Relaxed structures from a DFT study of the aqueous cleavage of the Si-O bond of Si(NHSiH3)2(OH)-OSiH3 (a cluster model of silicon oxynitride) by HF2⁻; 3 further explicit waters

They can include metastable forms and fragments. Learned potentials proposed many of the starting structures.

The reactants' complex (2 F, 19 H, 2 N, 5 O and 4 Si atoms, charge -1, singlet), relaxed in B3LYP-D4 in a continuum of water:
32
pbc="F F F"
O -1.938 -0.891 0.604
Si -0.332 -1.073 0.391
N 0.548 0.267 0.976
Si 2.12 0.827 0.537
N 0.184 -2.498 1.188
Si 1.389 -2.609 2.424
O -0.012 -1.224 -1.233
Si 0.742 -2.362 -2.17
F -1.015 2.239 2.525
F -2.012 3.164 0.653
O -0.296 3.349 -1.381
O -3.107 1.126 -0.7
O -1.108 1.034 -2.658
H -1.471 2.666 1.683
H 0.039 0.863 1.641
H 2.753 -0.186 -0.337
H 2.971 1.041 1.737
H 2.08 2.122 -0.197
H -0.306 -3.367 0.968
H 1.574 -4.047 2.74
H 2.687 -2.043 1.974
H 1.009 -1.893 3.67
H 0.731 -1.851 -3.56
H 2.138 -2.567 -1.719
H 0.01 -3.65 -2.102
H 0.597 3.254 -1.016
H -0.896 3.319 -0.594
H -0.716 1.843 -2.249
H -2.406 -0.148 0.128
H -2.776 1.908 -0.195
H -0.651 0.285 -2.229
H -2.53 1.102 -1.499

The products' complex (2 F, 19 H, 2 N, 5 O and 4 Si atoms, charge -1, singlet), relaxed in B3LYP-D4 in a continuum of water:
32
pbc="F F F"
O 0.487 0.136 1.697
Si 0.891 0.934 0.265
N 2.056 2.216 0.28
Si 3.768 2.082 0.14
N 0.119 0.368 -1.218
Si 1.011 -0.298 -2.557
O -1.368 -1.838 -0.474
Si -0.592 -3.189 0.086
F -0.408 2.042 0.562
F 2.185 -0.215 -0.025
O -3.546 -0.697 0.67
O -1.969 -0.077 2.943
O -3.059 1.923 -0.209
H 1.019 -0.656 1.859
H 1.692 3.155 0.43
H 4.227 1.537 -1.164
H 4.391 1.25 1.205
H 4.326 3.456 0.268
H -0.674 0.942 -1.51
H 0.114 -0.247 -3.742
H 2.25 0.448 -2.89
H 1.368 -1.718 -2.318
H -0.064 -4.006 -1.035
H 0.533 -2.826 0.982
H -1.601 -3.977 0.832
H -0.824 -1.028 -0.722
H -4.351 -1.23 0.586
H -1.104 0.016 2.482
H -2.598 -0.309 2.231
H -2.83 -1.202 0.214
H -3.323 1.019 0.066
H -2.124 1.988 0.067

An intermediate (2 F, 19 H, 2 N, 5 O and 4 Si atoms, charge -1, singlet), relaxed in B3LYP-D4 in a continuum of water:
32
pbc="F F F"
O 0.927 1.333 1.091
Si 0.761 0.581 -0.374
N -0.266 1.162 -1.636
Si 0.199 2.207 -2.933
N -0.764 -0.538 0.331
Si -1.042 -2.105 -0.485
O 1.596 -0.874 -0.537
Si 2.816 -1.35 -1.54
F 2.07 1.475 -1.045
F -0.017 -0.156 3.032
O -2.3 1.003 3.383
O -3.083 1.233 0.764
O 1.877 -1.877 2.29
H 0.552 0.867 1.881
H -1.252 0.909 -1.635
H 0.663 3.547 -2.488
H 1.254 1.633 -3.805
H -1.017 2.41 -3.768
H -0.575 -0.694 1.338
H -0.158 -3.123 0.112
H -0.799 -1.953 -1.933
H -2.458 -2.487 -0.265
H 2.878 -2.83 -1.465
H 2.541 -0.943 -2.938
H 4.121 -0.792 -1.111
H -1.623 0.044 0.344
H -2.872 0.411 3.892
H -2.818 2.117 0.47
H -2.846 1.201 1.725
H 1.191 -1.272 2.664
H 1.87 -1.664 1.34
H -1.425 0.524 3.303

An intermediate (2 F, 19 H, 2 N, 5 O and 4 Si atoms, charge -1, singlet), relaxed in B3LYP-D4 in a continuum of water:
32
pbc="F F F"
O 0.839 -0.579 1.465
Si 0.879 -0.335 -0.222
N -0.148 0.932 -0.897
Si -1.489 0.563 -1.94
N 1.971 -1.262 -1.203
Si 1.608 -2.743 -1.999
O -0.398 -1.509 -0.466
Si -1.346 -2.54 0.352
F -0.177 4.119 1.781
F 2.163 0.874 0.041
O -1.156 0.27 3.115
O -1.463 2.188 1.25
O 2.133 3.593 0.308
H 1.55 -0.103 1.918
H 0.344 1.792 -1.143
H -1.892 1.85 -2.573
H -1.184 -0.386 -3.041
H -2.666 0.056 -1.194
H 2.904 -0.883 -1.347
H 2.852 -3.174 -2.698
H 1.223 -3.849 -1.082
H 0.543 -2.647 -3.032
H -2.324 -1.829 1.22
H -2.111 -3.358 -0.625
H -0.566 -3.466 1.217
H -0.75 3.262 1.563
H -0.468 -0.15 2.54
H -1.895 -0.358 3.129
H -0.995 1.721 0.5
H -1.443 1.533 2.001
H 1.337 3.801 0.835
H 2.126 2.617 0.225
